Relaxed point defects in La3Ir2 (R-3)

Each is one defect in a periodic cell, named by the atoms that it adds and removes. Nearby atoms may have rearranged, and its site needn't be the most stable one. Unless it was free, the lattice is the bulk crystal's, which may come from another functional.

Cd in place of one La atom (CdIr24La35), relaxed in PBEsol:
60
Lattice="0 10.1794 5.6943 8.8156 -5.0897 5.6943 8.8156 5.0897 -5.6943" pbc="T T T"
La 8.819 5.092 -2.437
Ir 9.78 2.438 -1.638
Ir 6.039 5.588 -1.639
Ir 10.641 7.25 -1.638
La 6.694 2.452 -1.253
La 7.597 8.252 -1.253
La 12.167 4.572 -1.249
Cd 0.002 0.003 0.001
La 8.819 0.002 0.001
La 4.412 7.636 0.002
La 14.559 -0.54 1.192
La 1.072 2.934 1.191
La 9.89 3.072 1.248
La 6.535 5.174 1.247
La 10.033 7.031 1.248
La 10.827 12.881 1.192
La 5.617 -0.609 1.277
La 15.359 5.169 1.275
La 5.483 10.717 1.275
Ir 11.362 0.404 1.613
Ir 7.206 2.042 1.641
Ir 3.489 5.235 1.612
Ir 12.268 5.219 1.641
Ir 6.987 8.015 1.64
Ir 11.609 9.638 1.612
Ir 2.654 0.356 1.674
Ir 16.005 2.119 1.672
Ir 7.802 12.802 1.672
La 13.217 2.54 2.315
La 4.411 2.56 2.315
La 8.831 10.178 2.313
La 8.809 0.008 3.382
La 4.422 7.644 3.383
La 13.229 7.624 3.384
Ir 9.838 -2.617 4.024
Ir 1.635 8.064 4.025
Ir 14.988 9.827 4.027
Ir 6.031 0.544 4.085
Ir 10.654 2.17 4.057
Ir 14.152 4.949 4.085
Ir 5.372 4.965 4.056
Ir 10.435 8.143 4.056
Ir 6.278 9.78 4.085
La 12.156 -0.534 4.421
La 7.605 3.154 4.45
La 2.281 5.015 4.421
La 11.105 5.01 4.45
La 7.748 7.113 4.448
La 12.023 10.794 4.422
La 6.812 -2.695 4.506
La 16.567 7.247 4.506
La 3.078 10.723 4.506
La 4.411 2.548 5.696
La 10.043 1.932 6.949
La 5.472 5.613 6.949
La 10.944 7.731 6.948
Ir 7.001 2.933 7.336
Ir 11.598 4.596 7.335
Ir 7.861 7.747 7.336
La 8.819 5.092 8.133

Cd in place of one Ir atom (CdIr23La36), relaxed in PBEsol:
60
Lattice="0 10.1794 5.6943 8.8156 -5.0897 5.6943 8.8156 5.0897 -5.6943" pbc="T T T"
La 8.864 5.142 -2.317
Ir 9.738 2.423 -1.638
Ir 6.07 5.633 -1.589
Ir 10.681 7.244 -1.618
La 6.759 2.653 -1.241
La 12.164 4.551 -1.214
La 7.605 8.26 -1.236
La 8.929 0.031 0.031
La 5.43 10.759 1.089
La 1.051 3.085 1.248
La 14.417 -0.627 1.269
La 9.873 3.118 1.297
La 6.581 5.221 1.311
La 15.391 5.178 1.271
La 10.056 6.994 1.288
La 10.984 12.856 1.27
La 5.606 -0.636 1.484
Ir 11.406 0.39 1.638
Ir 7.213 1.991 1.588
Ir 3.443 5.196 1.607
Ir 12.301 5.222 1.638
Ir 11.637 9.662 1.626
Ir 2.549 0.42 1.668
Ir 16.016 2.011 1.66
Ir 6.927 8.093 1.73
Ir 7.85 12.834 1.653
La 8.899 10.201 2.218
La 13.235 2.536 2.303
La 4.432 2.559 2.296
La 4.248 7.449 3.339
La 8.829 -0.004 3.395
La 13.225 7.659 3.375
Ir 9.725 -2.683 4.048
Ir 14.155 4.95 4.012
Cd 6.217 9.734 4.015
Ir 15.074 9.783 4.048
Ir 6.045 0.514 4.107
Ir 10.697 2.131 4.056
Ir 5.347 4.909 4.059
Ir 1.582 8.174 4.058
Ir 10.449 8.184 4.07
La 12.186 -0.543 4.433
La 7.631 3.171 4.408
La 2.199 4.948 4.445
La 11.085 4.992 4.437
La 7.854 6.981 4.408
La 16.59 7.094 4.398
La 12.05 10.844 4.404
La 6.683 -2.646 4.454
La 3.09 10.786 4.467
La 4.436 2.562 5.696
La 13.218 2.55 5.698
La 17.572 10.155 5.708
La 9.987 1.916 6.922
La 5.471 5.691 6.936
La 10.978 7.713 6.97
Ir 6.97 2.958 7.309
Ir 7.891 7.813 7.273
Ir 11.608 4.543 7.354
La 8.801 5.105 7.986
